Relaxed structures from a DFT study of these cases:
- an O vacancy with added N near the interface of amorphous SiO2 on amorphous InGaZnO4 (model 2)
- an O vacancy near the interface of amorphous SiO2 on amorphous InGaZnO4 (model 2)

They can include metastable forms and reference structures, such as a clean host or a free molecule. Learned potentials proposed many of the starting structures, and made any amorphous part.

A periodic cell (Ga20In20NO149Si35Zn20, charge -1), relaxed in r2SCAN:
245
Lattice="11 0 0 0 11 0 0 0 26.7144" pbc="T T T"
O 1.403 7 0.013
O 6.965 1.448 0.128
Zn 8.925 1.109 0.214
In 8.392 5.892 0.17
In 10.941 8.976 0.188
O 3.485 9.069 0.154
O 7.227 3.993 0.531
Zn 10.509 3.413 0.578
O 6.643 7.02 0.72
O 6.75 9.634 0.931
O 9.724 10.538 0.978
Ga 2.52 10.536 1.121
Zn 6.009 0.437 1.449
Zn 2.821 7.636 1.366
N 9.715 7.567 1.415
Zn 0.254 6.168 1.465
Zn 2.225 2.617 1.654
O 3.997 6.194 1.719
O 9.415 2.332 1.778
O 1.432 9.152 1.827
O 4.193 0.016 1.85
O 0.855 4.154 1.877
O 1.554 0.88 2.097
O 9.044 5.159 2.112
In 8.445 9.274 2.196
Zn 10.498 0.75 2.449
In 5.816 6.502 2.578
In 7.878 3.484 2.734
O 1.483 6.733 2.92
O 3.31 3.276 3.041
O 6.517 1.807 3.179
Ga 9.18 6.691 3.159
In 2.929 5.277 3.302
O 7.493 7.609 3.4
O 6.367 4.734 3.53
Ga 4.482 10.178 3.502
O 8.885 10.806 3.529
Ga 1.452 8.461 3.669
O 3.411 8.705 3.707
In 0.088 3.632 3.774
O 6.301 10.117 3.763
Zn 4.778 2.41 3.937
Zn 1.895 0.776 4.167
O 0.182 1.639 4.234
Ga 7.295 0.599 4.437
O 9.214 3.933 4.449
O 3.804 0.605 4.479
O 4.443 6.285 4.469
O 10.168 7.092 4.598
O 0.851 9.981 4.605
Zn 10.074 0.106 5.12
O 1.532 4.628 5.113
Zn 6.876 8.579 5.092
Ga 5.751 5.088 5.278
Ga 3.679 7.73 5.466
O 8.575 1.293 5.635
O 4.542 3.6 5.579
O 1.764 7.763 5.575
O 4.983 9.027 5.956
Ga 2.757 3.58 6.143
O 6.603 6.713 6.125
O 8.218 9.553 6.117
O 6.122 0.961 6.207
In 0.23 6.307 6.153
O 2.386 1.766 6.367
In 9.043 3.2 6.396
O 7.043 4.197 6.385
In 4.227 0.105 6.5
Ga 1.049 9.46 6.451
O 10.943 10.958 6.923
O 3.918 6.718 7.07
Zn 6.127 2.683 7.24
O 9.554 5.272 7.167
Zn 7.804 0.351 7.265
Ga 7.735 5.776 7.267
O 2.634 9.897 7.278
Ga 0.879 1.439 7.438
O 10.866 2.967 7.467
Zn 5.547 7.743 7.471
O 10.851 8.323 7.486
Ga 9.028 8.822 7.554
O 2.795 4.098 7.903
O 8.019 2.237 8.12
O 1.049 6.083 8.218
O 8.192 7.381 8.335
Ga 2.947 5.929 8.368
O 4.408 0.604 8.589
Zn 10.956 4.496 8.654
O 8.349 10.105 8.785
Zn 3.307 2.473 8.855
O 5.386 3.055 8.988
O 7.169 5.231 9.038
O 1.639 1.389 9.126
O 5.4 8.713 9.057
Ga 0.636 7.806 9.236
In 3.529 9.697 9.157
O 2.546 7.755 9.586
Ga 8.578 2.692 9.788
O 4.131 5.734 9.828
Ga 8.683 6.163 9.786
Ga 5.635 4.643 9.895
Zn 9.813 10.57 9.996
O 0.455 9.549 10.075
O 9.922 1.498 10.208
O 9.462 4.371 10.159
O 10.307 7.037 10.246
In 7.03 8.955 10.271
In 5.269 1.339 10.404
Ga 0.659 1.988 10.531
O 3.674 2.625 10.841
O 1.026 3.799 10.862
O 7.332 2.157 11.09
Ga 3.671 7.088 11.127
O 3.482 10.576 11.054
O 7.862 7.124 11.159
O 6.088 10.624 11.313
O 8.718 9.739 11.523
Ga 2.737 3.91 11.649
O 5.898 4.741 11.736
In 1.562 10.115 11.737
Zn 10.56 4.689 11.896
O 5.28 7.857 11.872
O 0.893 1.096 12.112
O 2.956 5.686 12.236
In 9.653 7.946 12.218
O 2.697 8.269 12.308
In 7.649 0.413 12.41
Zn 6.918 3.394 12.655
In 4.401 9.651 12.745
In 6.679 6.419 12.75
O 10.757 6.301 12.866
Zn 1.445 7.048 13.165
O 0.288 9.069 13.307
O 2.623 3.409 13.43
O 6.203 1.836 13.487
O 8.073 4.736 13.537
O 10.343 3.468 13.617
O 8.159 7.585 13.821
O 2.431 10.509 13.804
O 8.972 0.732 13.862
In 0.964 2.111 13.885
In 3.47 5.09 14.244
O 5.585 10.477 14.204
O 5.287 6.218 14.411
Si 1.13 9.863 14.481
Si 9.176 4.104 14.576
Si 5.621 0.996 14.753
O 0.164 0.075 15.013
O 2.166 6.499 15.078
O 4.169 1.561 15.226
Si 9.522 10.991 15.151
Si 8.166 8.112 15.346
O 8.968 9.499 15.346
O 8.305 3.044 15.451
O 4.026 8.238 15.605
O 1.647 2.492 15.735
Si 5.304 7.244 15.699
O 9.86 5.025 15.754
O 6.601 8.163 15.794
O 1.436 8.919 15.754
Si 2.52 7.767 16.038
O 6.598 1.159 16.056
Si 3.177 2.439 16.125
O 3.89 4.012 16.155
O 9.187 0.793 16.507
Si 7.985 1.867 16.503
O 8.853 7.237 16.503
O 5.11 6.242 16.961
Si 9.405 5.845 17.079
Si 4.666 4.763 17.427
O 2.557 7.504 17.62
O 3.195 1.984 17.664
O 5.934 3.909 17.861
O 8.259 5.072 17.923
O 7.973 2.428 18.02
O 10.565 6.195 18.156
O 0.784 0.801 18.402
Si 7.41 3.844 18.532
O 3.663 4.847 18.665
Si 2.05 1.796 18.78
Si 2.595 7.929 19.179
O 1.426 3.203 19.27
O 9.909 9.79 19.259
O 3.007 9.472 19.41
Si 10.895 0.071 19.563
Si 10.874 6.565 19.712
O 1.152 7.546 19.774
O 2.935 1.102 19.95
O 3.671 7.067 20.004
O 7.372 3.893 20.142
Si 3.823 5.475 20.16
O 9.961 1.164 20.334
O 9.718 7.448 20.448
O 0.144 5.163 20.5
Si 2.608 10.62 20.497
Si 9.328 9.015 20.614
O 1.01 10.535 20.626
Si 1.281 4.011 20.668
O 5.278 5.272 20.759
O 2.672 4.769 21.038
O 7.741 9.068 20.989
Si 6.505 4.457 21.399
O 7.783 0.562 21.848
Si 9.407 0.628 21.773
O 1.006 2.895 21.802
O 9.868 10.025 21.822
O 3.295 10.477 21.917
O 5.863 3.24 22.241
O 7.36 5.454 22.307
Si 7.295 10.036 22.252
O 5.716 9.822 22.404
O 10.025 1.572 22.922
Si 4.441 10.588 23.03
Si 0.457 2.294 23.195
O 4.952 1.073 23.384
O 9.658 5.086 23.439
O 8.742 7.472 23.386
Si 5.338 2.614 23.622
Si 8.264 5.925 23.569
O 7.974 9.852 23.721
O 1.359 1.221 24.023
O 3.948 3.293 24.174
O 0.457 3.505 24.244
O 0.996 6.018 24.341
O 3.804 9.917 24.341
Si 8.889 8.707 24.434
Si 10.803 4.936 24.543
O 6.479 2.868 24.747
O 3.24 7.351 24.86
O 10.371 9.055 24.908
O 7.592 5.691 24.982
Si 2.138 6.324 25.446
O 5.574 8.454 25.441
Si 3.981 8.706 25.388
Si 1.167 1.235 25.655
Si 3.481 3.453 25.713
O 8.118 8.336 25.828
O 2.831 4.911 25.909
O 10.271 4.955 26.096
O 10.725 1.784 26.151
O 2.341 2.349 26.244
O 1.517 10.79 26.261
Si 6.394 2.927 26.383
Si 6.691 8.403 26.583
O 4.763 3.111 26.669

A periodic cell (Ga20In20NO149Si35Zn20, net moment 1 μB), relaxed in r2SCAN:
245
Lattice="11 0 0 0 11 0 0 0 26.7144" pbc="T T T"
O 1.332 6.977 0.035
O 6.869 1.276 0.085
Zn 8.871 1.126 0.246
O 3.526 9.076 0.164
In 10.937 9.084 0.187
O 7.16 3.779 0.511
Zn 10.554 3.387 0.572
O 6.692 6.817 0.701
O 6.753 9.414 0.885
Zn 5.771 0.058 0.978
O 9.644 10.551 1.008
Ga 2.483 10.546 1.146
Zn 2.782 7.641 1.35
Zn 0.224 6.155 1.527
Zn 2.232 2.634 1.67
O 3.999 6.236 1.712
N 9.895 7.785 1.734
O 4.151 0.036 1.848
O 9.381 2.374 1.751
O 1.414 9.16 1.823
O 0.828 4.175 1.874
O 8.999 5.319 1.943
O 1.532 0.904 2.1
In 8.357 9.406 2.329
Zn 10.477 0.821 2.487
In 5.795 6.592 2.599
In 7.923 3.55 2.784
O 1.492 6.765 2.934
O 3.303 3.326 3.044
In 2.963 5.333 3.334
Ga 9.098 6.665 3.257
O 6.579 2.025 3.38
O 7.481 7.685 3.402
O 6.481 4.893 3.542
Ga 4.54 10.235 3.527
O 8.918 10.94 3.57
Ga 1.485 8.501 3.688
O 3.44 8.768 3.691
O 6.375 10.203 3.706
In 0.194 3.682 3.842
Zn 4.79 2.478 3.947
Zn 1.916 0.811 4.204
O 0.206 1.691 4.249
O 9.292 4.098 4.399
O 3.843 0.659 4.475
Ga 7.306 0.727 4.489
O 4.476 6.357 4.462
O 10.142 7.09 4.637
O 0.874 10.027 4.604
O 1.593 4.702 5.131
Zn 6.898 8.662 5.137
Zn 10.082 0.148 5.173
Ga 5.793 5.156 5.279
Ga 3.702 7.798 5.47
O 4.566 3.694 5.561
O 1.784 7.808 5.561
O 8.63 1.394 5.675
O 5.024 9.096 5.914
O 6.63 6.777 6.131
O 8.299 9.617 6.09
O 6.173 0.994 6.232
Ga 2.804 3.644 6.17
In 0.243 6.367 6.198
O 2.421 1.823 6.343
In 9.085 3.304 6.387
O 7.08 4.256 6.375
In 4.259 0.173 6.515
Ga 1.08 9.511 6.46
O 10.993 0.013 6.933
O 3.936 6.78 7.057
O 9.569 5.329 7.187
Zn 7.872 0.438 7.308
Zn 6.193 2.738 7.26
Ga 7.754 5.839 7.285
O 2.688 9.918 7.253
Ga 0.913 1.51 7.429
O 10.93 3.056 7.42
Zn 5.564 7.79 7.475
O 10.879 8.367 7.478
Ga 9.054 8.874 7.559
O 2.834 4.158 7.921
O 8.062 2.321 8.127
O 1.071 6.122 8.224
O 8.209 7.443 8.345
Ga 2.975 6 8.377
O 4.422 0.649 8.593
Zn 0.012 4.518 8.706
O 8.378 10.16 8.777
Zn 3.343 2.528 8.87
O 5.415 3.091 8.99
O 7.189 5.282 9.037
O 5.426 8.779 9.038
O 1.674 1.445 9.108
Ga 0.658 7.849 9.244
In 3.544 9.739 9.161
O 2.571 7.785 9.571
Ga 8.599 2.729 9.812
O 4.178 5.791 9.813
Ga 8.71 6.198 9.794
Ga 5.662 4.679 9.899
O 0.492 9.599 10.05
Zn 9.832 10.598 10.017
O 9.953 1.531 10.178
O 9.481 4.408 10.169
O 10.325 7.085 10.245
In 7.047 8.972 10.275
In 5.291 1.368 10.416
Ga 0.687 2.005 10.525
O 3.702 2.66 10.846
O 1.036 3.827 10.83
O 7.353 2.171 11.099
Ga 3.697 7.104 11.134
O 3.493 10.605 11.056
O 7.877 7.143 11.166
O 6.099 10.642 11.302
O 8.732 9.755 11.517
Ga 2.737 3.925 11.651
O 5.916 4.757 11.735
In 1.575 10.128 11.741
Zn 10.568 4.692 11.912
O 5.303 7.88 11.864
O 0.907 1.111 12.102
O 2.98 5.695 12.229
In 9.659 7.96 12.236
O 2.711 8.279 12.295
In 7.644 0.415 12.426
Zn 6.916 3.403 12.666
In 4.409 9.662 12.739
In 6.688 6.43 12.756
O 10.77 6.311 12.861
Zn 1.462 7.05 13.156
O 0.303 9.074 13.296
O 2.596 3.419 13.424
O 6.189 1.841 13.482
O 8.075 4.744 13.535
O 10.341 3.472 13.604
O 8.164 7.587 13.826
O 2.445 10.507 13.8
O 8.992 0.721 13.852
In 0.951 2.109 13.887
In 3.473 5.081 14.247
O 5.607 10.474 14.189
O 5.285 6.217 14.407
Si 1.144 9.86 14.479
Si 9.172 4.099 14.57
Si 5.617 0.99 14.748
O 0.176 0.069 15.006
O 2.169 6.497 15.062
Si 9.535 10.977 15.144
O 4.163 1.538 15.229
O 8.977 9.489 15.344
O 8.301 3.022 15.419
Si 8.17 8.105 15.356
O 4.029 8.229 15.624
O 1.636 2.464 15.737
Si 5.304 7.231 15.706
O 1.442 8.914 15.749
O 9.849 5.005 15.759
O 6.605 8.143 15.805
O 6.603 1.14 16.042
Si 2.519 7.756 16.036
Si 3.163 2.407 16.132
O 3.866 3.983 16.148
O 9.198 0.782 16.496
Si 7.992 1.848 16.478
O 8.867 7.23 16.507
O 5.099 6.213 16.956
Si 9.384 5.824 17.081
Si 4.646 4.736 17.414
O 2.529 7.47 17.613
O 3.172 1.936 17.668
O 5.906 3.864 17.835
O 8.213 5.064 17.903
O 7.981 2.412 17.99
O 10.536 6.144 18.175
O 0.752 0.759 18.426
Si 7.386 3.813 18.494
O 3.632 4.818 18.645
Si 2.031 1.746 18.789
Si 2.562 7.893 19.171
O 1.409 3.158 19.272
O 9.879 9.743 19.292
O 2.963 9.438 19.404
Si 10.861 0.03 19.583
Si 10.853 6.519 19.724
O 1.124 7.507 19.776
O 2.908 1.051 19.971
O 3.64 7.035 19.999
O 7.337 3.812 20.103
Si 3.794 5.444 20.137
O 9.915 1.106 20.368
O 0.131 5.12 20.516
O 9.703 7.395 20.477
Si 2.569 10.568 20.508
Si 9.313 8.96 20.644
Si 1.27 3.969 20.664
O 5.258 5.241 20.714
O 0.972 10.498 20.653
O 2.662 4.725 21.032
O 7.726 9.003 21.03
Si 6.491 4.434 21.335
Si 9.391 0.569 21.815
O 0.999 2.85 21.803
O 9.842 9.963 21.871
O 3.243 10.373 21.934
O 7.772 0.491 21.952
O 7.407 5.475 22.133
O 5.864 3.268 22.259
Si 7.278 9.956 22.296
O 5.693 9.782 22.409
O 10.018 1.53 22.947
Si 4.412 10.545 23.011
Si 0.453 2.25 23.189
O 4.86 1.065 23.291
O 9.623 4.951 23.396
Si 8.261 5.847 23.445
O 8.848 7.365 23.391
Si 5.276 2.587 23.58
O 7.903 9.687 23.785
O 1.343 1.171 24.029
O 3.9 3.277 24.159
O 0.48 3.465 24.247
O 0.929 5.996 24.359
Si 8.912 8.595 24.444
O 3.873 9.891 24.38
Si 10.768 4.874 24.508
O 6.402 2.74 24.742
O 7.438 5.568 24.777
O 3.174 7.339 24.891
O 10.356 9.06 24.93
O 5.58 8.285 25.447
Si 3.997 8.651 25.4
Si 2.072 6.304 25.465
Si 1.122 1.209 25.652
Si 3.414 3.423 25.691
O 8.2 8.08 25.849
O 2.782 4.888 25.914
O 10.173 4.892 26.045
O 10.679 1.754 26.146
O 2.278 2.327 26.242
O 1.472 10.763 26.279
Si 6.283 2.751 26.364
Si 6.738 8.178 26.544
O 4.678 3.019 26.658
In 8.178 5.51 26.67

A periodic cell (Ga20In20NO149Si35Zn20, charge +1), relaxed in r2SCAN:
245
Lattice="11 0 0 0 11 0 0 0 26.7144" pbc="T T T"
In 10.967 9.103 0.014
In 8.364 5.751 0.094
O 1.267 6.908 0.067
Zn 8.949 1.094 0.247
O 6.96 1.426 0.192
O 3.514 9.02 0.179
N 9.132 7.851 0.368
Zn 10.651 3.313 0.553
O 7.238 3.95 0.603
O 6.582 6.895 0.662
O 6.642 9.513 0.908
O 9.723 10.523 1.035
Zn 5.817 0.254 1.101
Ga 2.479 10.479 1.146
Zn 2.737 7.577 1.33
Zn 0.228 5.95 1.565
Zn 2.321 2.516 1.698
O 3.988 6.2 1.724
O 4.141 0.022 1.844
O 9.449 2.358 1.769
O 1.331 9.097 1.773
O 0.926 4.037 1.901
O 9.336 5.55 2.024
O 1.548 0.825 2.128
In 8.366 9.285 2.21
Zn 10.499 0.728 2.514
In 5.779 6.655 2.583
In 7.914 3.437 2.682
O 1.431 6.721 2.912
O 3.428 3.3 2.981
O 6.557 2.001 3.343
In 2.941 5.273 3.307
O 7.537 7.68 3.381
Ga 4.516 10.191 3.508
O 8.884 10.827 3.532
O 6.894 5.126 3.597
O 3.429 8.706 3.641
Ga 1.476 8.464 3.656
O 6.341 10.19 3.697
In 0.183 3.62 3.835
Ga 8.732 6.104 3.753
Zn 4.762 2.374 4.002
Zn 1.888 0.773 4.258
O 0.163 1.641 4.252
O 9.257 4.151 4.342
O 4.529 6.301 4.41
O 3.826 0.598 4.486
Ga 7.303 0.681 4.456
O 0.854 9.974 4.586
O 10.002 6.986 4.679
O 1.617 4.652 5.069
Zn 6.936 8.681 5.097
Zn 10.018 0.044 5.173
Ga 5.823 5.164 5.294
Ga 3.706 7.747 5.44
O 4.595 3.695 5.517
O 1.784 7.761 5.524
O 8.626 1.4 5.607
O 5.028 9.049 5.868
Ga 2.821 3.627 6.145
O 6.673 6.768 6.11
O 8.328 9.628 6.089
O 6.177 0.979 6.202
In 0.214 6.374 6.212
O 2.411 1.811 6.29
In 9.083 3.277 6.4
O 7.085 4.237 6.369
In 4.287 0.114 6.519
Ga 1.086 9.49 6.452
O 0.004 10.999 6.9
O 3.968 6.724 7.012
O 9.556 5.286 7.175
O 2.701 9.873 7.235
Zn 7.878 0.425 7.295
Zn 6.196 2.713 7.265
Ga 7.758 5.824 7.311
Ga 0.915 1.501 7.404
O 10.947 3.056 7.379
Zn 5.571 7.783 7.451
O 10.885 8.353 7.468
Ga 9.056 8.864 7.574
O 2.857 4.147 7.888
O 8.069 2.295 8.112
O 1.075 6.101 8.204
O 8.22 7.422 8.339
Ga 2.984 5.991 8.358
O 4.422 0.637 8.579
Zn 0.031 4.49 8.721
O 8.377 10.149 8.774
Zn 3.349 2.526 8.865
O 5.419 3.078 8.983
O 7.187 5.267 9.041
O 5.432 8.786 9.001
O 1.68 1.448 9.078
In 3.539 9.731 9.169
Ga 0.663 7.84 9.251
O 2.576 7.77 9.545
Ga 8.598 2.707 9.814
O 4.178 5.786 9.798
Ga 8.713 6.181 9.809
Ga 5.656 4.665 9.904
O 0.495 9.593 10.047
Zn 9.819 10.584 10.037
O 9.969 1.519 10.137
O 9.482 4.39 10.158
O 10.327 7.074 10.237
In 7.019 8.952 10.298
In 5.28 1.359 10.425
Ga 0.697 1.996 10.51
O 3.7 2.669 10.834
O 1.039 3.827 10.8
O 7.351 2.155 11.092
Ga 3.698 7.094 11.133
O 3.486 10.609 11.053
O 7.876 7.13 11.169
O 6.087 10.634 11.301
O 8.717 9.745 11.523
Ga 2.734 3.93 11.651
O 5.917 4.754 11.731
In 1.567 10.127 11.749
O 5.309 7.887 11.841
Zn 10.575 4.683 11.915
O 0.908 1.117 12.093
O 2.986 5.696 12.23
In 9.654 7.954 12.248
O 2.713 8.278 12.281
In 7.614 0.397 12.455
Zn 6.926 3.402 12.662
O 10.781 6.311 12.848
In 6.684 6.425 12.768
In 4.398 9.661 12.751
Zn 1.462 7.068 13.181
O 0.306 9.067 13.306
O 2.58 3.43 13.419
O 6.181 1.854 13.479
O 8.074 4.751 13.529
O 10.334 3.479 13.601
O 8.989 0.741 13.847
O 8.16 7.592 13.828
O 2.44 10.503 13.8
In 0.939 2.112 13.887
O 5.622 10.49 14.177
In 3.453 5.088 14.265
O 5.266 6.235 14.403
Si 1.137 9.866 14.49
Si 9.169 4.113 14.573
Si 5.615 1.007 14.752
O 0.166 0.082 15
O 2.167 6.518 15.09
Si 9.523 10.999 15.146
O 4.152 1.54 15.22
O 8.96 9.511 15.334
O 8.297 3.044 15.432
Si 8.165 8.119 15.358
O 4.024 8.249 15.632
O 1.633 2.486 15.729
O 9.85 5.029 15.749
Si 5.293 7.243 15.71
O 6.599 8.149 15.804
O 1.436 8.932 15.768
O 6.594 1.171 16.048
Si 3.16 2.414 16.128
Si 2.519 7.779 16.068
O 3.876 3.985 16.157
O 9.186 0.802 16.499
Si 7.983 1.876 16.497
O 8.872 7.252 16.507
O 5.083 6.223 16.955
Si 9.394 5.846 17.077
Si 4.646 4.745 17.43
O 3.157 1.935 17.659
O 2.541 7.527 17.652
O 5.914 3.897 17.873
O 8.229 5.085 17.908
O 7.975 2.439 18.012
O 10.554 6.168 18.163
O 0.729 0.758 18.407
Si 7.399 3.849 18.524
O 3.633 4.82 18.661
Si 2.001 1.757 18.766
O 1.37 3.17 19.239
Si 2.564 7.903 19.225
O 9.86 9.744 19.272
O 2.977 9.437 19.516
Si 10.838 0.034 19.565
Si 10.842 6.526 19.721
O 1.116 7.51 19.806
O 2.872 1.079 19.956
O 3.635 7.018 20.036
O 7.366 3.894 20.139
Si 3.778 5.424 20.165
O 9.882 1.102 20.35
O 0.096 5.12 20.511
O 9.669 7.396 20.457
Si 2.539 10.617 20.544
Si 1.232 3.963 20.643
Si 9.269 8.958 20.606
O 0.938 10.519 20.656
O 5.22 5.195 20.79
O 2.623 4.707 21.031
O 7.673 9.012 20.974
Si 6.495 4.44 21.392
Si 9.359 0.56 21.791
O 0.956 2.828 21.769
O 7.735 0.504 21.906
O 9.783 9.944 21.857
O 3.18 10.562 22.001
Si 7.194 9.981 22.211
O 5.933 3.213 22.292
O 7.335 5.492 22.271
O 5.606 9.827 22.325
O 10.009 1.482 22.944
Si 4.385 10.597 23.045
Si 0.442 2.217 23.16
O 8.857 7.403 23.439
O 4.958 1.048 23.473
O 9.579 4.963 23.46
Si 8.241 5.888 23.544
Si 5.366 2.597 23.652
O 7.776 9.697 23.725
O 1.37 1.161 23.998
O 3.984 3.301 24.202
O 0.458 3.428 24.222
Si 8.921 8.738 24.327
O 0.911 5.963 24.373
O 3.809 9.866 24.365
Si 10.756 4.83 24.53
O 6.498 2.848 24.807
O 10.329 9.294 24.766
O 7.503 5.727 24.941
O 3.146 7.307 24.935
O 5.574 8.351 25.39
Si 3.965 8.641 25.391
Si 2.042 6.258 25.49
Si 1.192 1.182 25.62
Si 3.473 3.424 25.725
O 2.76 4.853 25.947
O 8.201 8.402 25.907
O 10.222 4.801 26.083
O 10.748 1.697 26.151
O 2.37 2.268 26.235
O 1.524 10.725 26.244
Si 6.376 2.9 26.427
Si 6.633 8.283 26.575
O 4.756 3.104 26.708

A periodic cell (Ga20In20NO149Si35Zn20, charge +1), relaxed in r2SCAN:
245
Lattice="11 0 0 0 11 0 0 0 26.7144" pbc="T T T"
In 8.334 5.695 0.019
O 3.616 9.038 0.125
O 7.061 1.4 0.199
Zn 9.1 1.034 0.34
Zn 10.743 3.493 0.603
O 7.273 3.904 0.589
O 6.7 6.899 0.762
O 6.78 9.504 0.845
Zn 5.835 0.15 0.853
O 10.084 10.38 1.148
Ga 2.608 10.54 1.117
Zn 2.711 7.575 1.229
N 9.724 8.792 1.446
O 3.901 6.182 1.663
O 4.263 0.072 1.809
O 9.528 2.391 1.778
Zn 2.387 2.542 1.755
O 1.583 9.159 1.775
O 1.041 4.022 1.984
O 9.177 5.821 1.975
O 1.671 0.84 2.181
Zn 10.551 7.209 2.47
Zn 10.64 0.731 2.564
In 7.852 3.333 2.641
In 5.657 6.58 2.574
In 8.062 9.32 2.605
O 1.399 6.894 2.939
O 3.513 3.367 3.009
In 2.733 5.272 3.17
O 6.532 1.989 3.444
O 8.863 0.008 3.521
Ga 4.575 10.271 3.477
O 6.754 5.023 3.58
O 7.294 7.591 3.565
Ga 1.675 8.633 3.635
O 3.579 8.745 3.704
In 0.082 3.657 3.775
Ga 8.487 5.998 3.767
O 6.38 10.178 3.799
Zn 4.758 2.421 4.074
Zn 1.932 0.873 4.339
O 0.166 1.688 4.27
O 9.14 4.125 4.265
O 4.404 6.228 4.399
O 3.882 0.615 4.525
O 9.959 6.877 4.471
Ga 7.312 0.722 4.562
O 0.922 10.055 4.59
O 1.511 4.689 5.076
Zn 10.044 0.115 5.158
Ga 5.711 5.131 5.316
Zn 6.828 8.61 5.281
Ga 3.708 7.697 5.454
O 1.787 7.816 5.534
O 8.651 1.407 5.709
O 4.547 3.653 5.659
O 4.996 9.002 6.01
O 8.329 9.583 6.039
In 0.198 6.399 6.124
Ga 2.728 3.665 6.154
O 6.556 6.714 6.171
O 6.201 0.952 6.255
O 2.329 1.841 6.253
In 9.059 3.309 6.418
O 7.054 4.223 6.35
Ga 1.082 9.509 6.449
In 4.323 0.055 6.545
O 10.972 10.996 6.906
O 9.52 5.338 7.028
O 3.918 6.646 7.015
Zn 6.149 2.728 7.266
Ga 7.722 5.808 7.303
O 2.666 9.925 7.27
Zn 7.902 0.471 7.372
Ga 0.874 1.505 7.408
O 10.893 3.057 7.438
O 10.858 8.351 7.423
Zn 5.476 7.689 7.571
Ga 9.035 8.865 7.554
O 2.725 4.131 7.927
O 8.03 2.342 8.144
O 1.022 6.124 8.182
O 8.202 7.414 8.319
Ga 2.922 5.981 8.38
O 4.417 0.64 8.588
Zn 0.137 4.462 8.767
O 8.364 10.144 8.765
Zn 3.331 2.515 8.858
O 5.373 3.093 8.985
O 7.182 5.257 9.041
O 1.662 1.431 9.072
O 5.381 8.767 9.065
Ga 0.637 7.847 9.221
In 3.496 9.748 9.189
O 2.55 7.76 9.533
Ga 8.597 2.734 9.829
O 4.169 5.794 9.786
Ga 8.706 6.194 9.798
Ga 5.644 4.67 9.905
O 0.493 9.607 10.017
Zn 9.807 10.582 10.034
O 9.951 1.521 10.144
O 9.486 4.413 10.148
O 10.301 7.111 10.228
In 6.995 8.954 10.321
In 5.271 1.372 10.431
Ga 0.688 1.981 10.507
O 3.666 2.648 10.835
O 1.026 3.826 10.769
O 7.341 2.17 11.097
Ga 3.693 7.098 11.127
O 3.467 10.615 11.069
O 7.857 7.127 11.162
O 6.074 10.646 11.303
O 8.704 9.746 11.515
Ga 2.719 3.928 11.641
O 5.896 4.752 11.732
In 1.545 10.12 11.744
Zn 10.555 4.676 11.91
O 5.297 7.887 11.861
O 0.897 1.112 12.093
O 2.978 5.692 12.217
In 9.642 7.953 12.242
O 2.695 8.274 12.265
In 7.605 0.406 12.452
Zn 6.911 3.405 12.667
O 10.773 6.308 12.83
In 6.676 6.421 12.767
In 4.375 9.659 12.765
Zn 1.456 7.052 13.165
O 0.294 9.066 13.295
O 2.554 3.431 13.406
O 6.167 1.852 13.475
O 8.072 4.75 13.515
O 10.328 3.474 13.585
O 8.997 0.733 13.828
O 8.156 7.584 13.819
O 2.435 10.489 13.796
In 0.928 2.106 13.89
O 5.615 10.487 14.173
In 3.449 5.076 14.255
O 5.267 6.215 14.399
Si 1.131 9.854 14.484
Si 9.165 4.108 14.56
Si 5.604 1.002 14.749
O 0.166 0.074 14.993
O 2.16 6.507 15.067
Si 9.522 10.989 15.131
O 4.142 1.535 15.215
Si 8.163 8.11 15.35
O 8.955 9.504 15.316
O 8.292 3.033 15.406
O 4.021 8.238 15.6
O 1.628 2.478 15.728
O 9.849 5.021 15.735
Si 5.29 7.232 15.699
O 6.598 8.137 15.793
O 1.428 8.915 15.755
O 6.591 1.162 16.038
Si 2.517 7.766 16.047
Si 3.154 2.41 16.129
O 3.867 3.983 16.145
O 9.185 0.794 16.479
Si 7.983 1.867 16.476
O 8.879 7.246 16.494
O 5.075 6.22 16.947
Si 9.4 5.839 17.066
Si 4.646 4.738 17.417
O 2.552 7.505 17.626
O 3.166 1.94 17.661
O 5.921 3.887 17.83
O 8.231 5.08 17.89
O 7.986 2.431 17.986
O 10.565 6.153 18.146
O 0.753 0.759 18.41
Si 7.401 3.837 18.493
O 3.642 4.804 18.654
Si 2.025 1.749 18.783
Si 2.584 7.893 19.198
O 1.397 3.156 19.27
O 9.884 9.746 19.263
O 2.996 9.429 19.47
Si 10.864 0.03 19.569
Si 10.861 6.518 19.705
O 1.14 7.496 19.782
O 2.906 1.06 19.959
O 3.663 7.017 20.006
O 7.363 3.853 20.102
Si 3.797 5.424 20.153
O 9.925 1.101 20.367
O 9.695 7.391 20.434
O 0.116 5.117 20.499
Si 2.569 10.589 20.527
Si 9.305 8.954 20.602
O 0.971 10.499 20.643
Si 1.255 3.969 20.661
O 5.244 5.193 20.762
O 2.646 4.723 21.034
O 7.713 9.009 20.965
Si 6.513 4.423 21.357
Si 9.407 0.544 21.808
O 0.984 2.861 21.812
O 9.832 9.932 21.848
O 7.787 0.49 21.937
O 3.205 10.489 21.983
O 7.391 5.464 22.197
Si 7.251 9.96 22.224
O 5.951 3.22 22.278
O 5.659 9.839 22.29
O 10.056 1.466 22.963
Si 4.428 10.586 23.005
Si 0.471 2.224 23.191
O 4.928 1.069 23.4
O 9.648 4.92 23.394
O 8.883 7.336 23.39
Si 8.289 5.82 23.484
Si 5.376 2.593 23.627
O 7.818 9.638 23.725
O 1.406 1.176 24.031
O 4.026 3.335 24.203
O 0.47 3.404 24.29
O 0.977 5.936 24.29
Si 8.88 8.606 24.387
O 3.929 9.873 24.357
Si 10.794 4.84 24.504
O 6.523 2.757 24.784
O 3.267 7.309 24.8
O 10.299 9.204 24.805
O 7.528 5.548 24.86
Si 2.115 6.321 25.376
O 5.655 8.275 25.411
Si 4.074 8.62 25.351
Si 1.254 1.24 25.654
Si 3.52 3.481 25.727
O 8.218 8.068 25.811
O 2.808 4.92 25.923
O 10.22 4.872 26.042
O 1.636 10.773 26.233
O 10.825 1.715 26.271
O 2.42 2.33 26.252
Si 6.425 2.85 26.398
Si 6.78 8.225 26.547
O 1.348 7.133 26.561
In 0.259 9.012 26.584
O 4.814 3.112 26.692
